Relaxed structures: Fm-3m Al(110) on I-42d CuGaTe2(110)

9 cells of Al(110) on 2 of CuGaTe2(110), with [1-1-4] along [1-10]; the film is strained by +0.6% and +0.3% in the plane and −0.1% along its normal. The learned potential PET-MAD placed the film on the substrate, for up to three pairs of terminations. DFT then relaxed up to 6 Å on each side of the interface, with the rest of the substrate held and the rest of the film rigid, and the same atoms of each slab alone.

The interface (Al81Cu22Ga22Te44), relaxed in r2SCAN+rVV10:
169
Lattice="4.9109 6.925 0 -9.7651 6.925 0 0 0 48" pbc="T T F"
Te -5.002 6.11 6.534
Te 2.336 6.11 6.534
Te -0.088 2.702 6.817
Te -2.515 9.627 6.817
Cu -5.235 3.822 7.508
Cu 2.103 3.822 7.508
Ga -2.907 7.133 7.479
Ga 4.431 7.133 7.479
Cu -5.907 6.836 8.829
Cu 1.431 6.836 8.829
Ga -1.241 3.525 9.015
Te -6.102 9.444 8.98
Te 1.236 9.444 8.98
Ga -3.668 10.45 9.015
Te -8.438 6.148 9.073
Te -1.1 6.148 9.073
Cu 0 0.014 11.123
Te -4.848 6.083 11.064
Te 2.49 6.083 11.064
Cu -2.427 6.939 11.123
Ga -7.308 10.366 11.128
Ga 0.03 10.366 11.128
Te -0.034 2.576 11.178
Te -2.461 9.501 11.178
Te -1.235 6.019 13.202
Te -3.662 12.944 13.202
Te -3.634 2.637 13.3
Cu -1.214 3.462 13.251
Ga -6.096 6.925 13.251
Ga 1.242 6.925 13.251
Te -6.061 9.562 13.3
Cu -3.641 10.387 13.251
Te 0.035 2.637 15.325
Te -2.392 9.562 15.325
Ga 0 0 15.374
Cu -4.883 3.463 15.374
Cu 2.455 3.463 15.374
Te -4.904 6.019 15.423
Te 2.434 6.02 15.423
Ga -2.427 6.925 15.374
Te -6.117 9.482 17.447
Te 1.221 9.482 17.447
Ga -1.214 3.462 17.496
Te -8.516 6.099 17.545
Te -1.178 6.099 17.545
Cu -6.096 6.925 17.496
Cu 1.242 6.925 17.496
Ga -3.641 10.387 17.496
Cu 0 0 19.619
Ga -4.883 3.463 19.619
Ga 2.455 3.463 19.619
Te -4.847 6.099 19.57
Te 2.491 6.099 19.57
Cu -2.427 6.925 19.619
Te -0.021 2.557 19.667
Te -2.448 9.482 19.667
Cu -1.214 3.462 21.741
Te -1.235 6.019 21.692
Ga -6.096 6.925 21.741
Ga 1.242 6.925 21.741
Cu -3.641 10.387 21.741
Te -3.662 12.944 21.692
Te -3.634 2.637 21.79
Te -6.061 9.562 21.79
Te 0.081 2.637 23.742
Cu 2.461 3.512 23.827
Te -2.397 9.555 23.786
Ga 0.012 0.015 23.88
Te -4.875 5.983 23.89
Te 2.436 6.046 23.922
Ga -2.386 6.909 23.912
Cu 0.015 10.353 23.878
Ga -1.293 3.494 25.792
Cu -6.089 6.945 25.889
Cu 1.129 7.025 25.877
Te -6.123 9.468 25.86
Ga -3.681 10.398 25.936
Te -3.72 2.642 26.043
Te -8.496 6.109 26.104
Te -1.239 6.098 26.118
Te -2.007 9.553 27.771
Te -0.041 2.534 27.943
Te 2.405 6.108 27.927
Ga -7.238 10.389 28.049
Te -4.852 6.398 28.158
Cu -4.83 13.68 28.279
Ga 0.916 9.493 28.887
Cu -2.871 7.698 29.325
Al -1.813 3.167 30.218
Al -3.54 5.302 30.259
Al 1.283 5.587 30.343
Al -0.461 7.703 30.293
Al -2.162 10.223 30.327
Al -3.708 12.463 30.253
Al -5.303 7.826 30.378
Al -0.37 0.838 30.453
Al -6.832 10.048 30.465
Al -1.163 5.412 31.648
Al 0.483 3.179 31.744
Al -6.125 5.496 31.702
Al 2.075 7.855 31.681
Al -4.46 10.125 31.731
Al 0.333 10.087 31.672
Al 3.664 5.482 31.796
Al -7.712 7.777 31.755
Al -2.851 7.758 31.764
Al -2.057 3.174 33.116
Al -3.651 5.44 33.089
Al -0.399 7.762 33.104
Al -2.031 10.088 33.146
Al -3.648 12.412 33.127
Al -0.416 0.871 33.191
Al 1.233 5.495 33.172
Al -5.26 7.756 33.168
Al -6.902 10.078 33.199
Al 0.407 3.154 34.531
Al -1.216 5.45 34.514
Al -6.097 5.472 34.51
Al 3.679 5.472 34.535
Al -7.725 7.764 34.531
Al -2.833 7.763 34.529
Al 2.034 7.784 34.511
Al -4.46 10.088 34.527
Al 0.418 10.08 34.499
Al -0.412 0.842 35.929
Al -2.037 3.15 35.929
Al -3.661 5.458 35.929
Al 1.231 5.458 35.929
Al -5.285 7.766 35.929
Al -0.393 7.766 35.929
Al -6.91 10.075 35.929
Al -2.018 10.075 35.929
Al -3.642 12.383 35.929
Al 0.408 3.147 37.363
Al -6.108 5.455 37.363
Al -1.216 5.456 37.363
Al 3.676 5.455 37.363
Al -7.732 7.764 37.363
Al -2.84 7.764 37.363
Al 2.052 7.764 37.363
Al -4.465 10.072 37.363
Al 0.427 10.072 37.363
Al -0.412 0.837 38.728
Al -2.036 3.145 38.728
Al -3.66 5.454 38.728
Al 1.232 5.454 38.728
Al -5.285 7.762 38.728
Al -0.393 7.762 38.728
Al -6.909 10.07 38.728
Al -2.017 10.07 38.728
Al -3.641 12.379 38.728
Al 0.41 3.143 40.195
Al -6.106 5.451 40.195
Al -1.214 5.451 40.195
Al 3.678 5.451 40.195
Al -7.731 7.759 40.195
Al -2.839 7.759 40.195
Al 2.053 7.759 40.195
Al -4.463 10.068 40.195
Al 0.429 10.068 40.195
Al -0.409 0.832 41.5
Al -2.034 3.14 41.5
Al -3.658 5.449 41.5
Al 1.234 5.449 41.5
Al -5.282 7.757 41.5
Al -0.39 7.757 41.5
Al -6.907 10.066 41.5
Al -2.015 10.066 41.5
Al -3.639 12.374 41.5

The strained slab of Fm-3m Al(110) alone (Al81), relaxed in r2SCAN+rVV10:
81
Lattice="4.9109 6.925 0 -9.7651 6.925 0 0 0 25.6" pbc="T T F"
Al -0.4 0.871 7.191
Al -2.025 3.179 7.191
Al -3.649 5.487 7.191
Al 1.243 5.488 7.192
Al -5.273 7.796 7.191
Al -0.382 7.795 7.191
Al -6.898 10.104 7.191
Al -2.006 10.104 7.191
Al -3.629 12.413 7.191
Al -4.47 3.179 8.549
Al 0.422 3.18 8.549
Al -6.095 5.488 8.549
Al -1.203 5.488 8.549
Al 3.689 5.488 8.549
Al -7.719 7.796 8.549
Al -2.827 7.796 8.549
Al 2.065 7.796 8.549
Al -4.451 10.104 8.549
Al -0.4 0.872 9.984
Al -2.024 3.18 9.984
Al -3.648 5.489 9.984
Al 1.243 5.489 9.984
Al -5.273 7.797 9.984
Al -0.381 7.797 9.984
Al -6.897 10.105 9.984
Al -2.005 10.105 9.984
Al -3.63 12.414 9.984
Al -4.47 3.181 11.361
Al 0.422 3.181 11.361
Al -6.094 5.49 11.361
Al -1.202 5.49 11.361
Al 3.69 5.49 11.361
Al -7.719 7.798 11.361
Al -2.827 7.798 11.361
Al 2.066 7.798 11.361
Al -4.451 10.106 11.361
Al -0.4 0.875 12.794
Al -2.024 3.183 12.794
Al -3.648 5.491 12.794
Al 1.244 5.491 12.794
Al -5.273 7.799 12.794
Al -0.381 7.8 12.794
Al -6.897 10.108 12.794
Al -2.005 10.108 12.794
Al -3.629 12.416 12.794
Al -4.471 3.18 14.228
Al 0.421 3.18 14.228
Al -6.095 5.489 14.228
Al -1.203 5.489 14.228
Al 3.689 5.489 14.228
Al -7.72 7.797 14.228
Al -2.827 7.797 14.228
Al 2.065 7.797 14.228
Al -4.452 10.105 14.228
Al -0.399 0.87 15.594
Al -2.023 3.178 15.594
Al -3.648 5.487 15.594
Al 1.244 5.487 15.594
Al -5.272 7.795 15.594
Al -0.38 7.795 15.594
Al -6.896 10.103 15.594
Al -2.004 10.103 15.594
Al -3.629 12.412 15.594
Al -4.469 3.176 17.06
Al 0.423 3.176 17.06
Al -6.094 5.484 17.06
Al -1.202 5.484 17.06
Al 3.69 5.484 17.06
Al -7.718 7.792 17.06
Al -2.826 7.792 17.06
Al 2.066 7.792 17.06
Al -4.45 10.101 17.06
Al -0.397 0.865 18.365
Al -2.021 3.174 18.365
Al -3.646 5.482 18.365
Al 1.246 5.482 18.365
Al -5.27 7.79 18.365
Al -0.378 7.79 18.365
Al -6.894 10.098 18.365
Al -2.002 10.098 18.365
Al -3.626 12.407 18.365
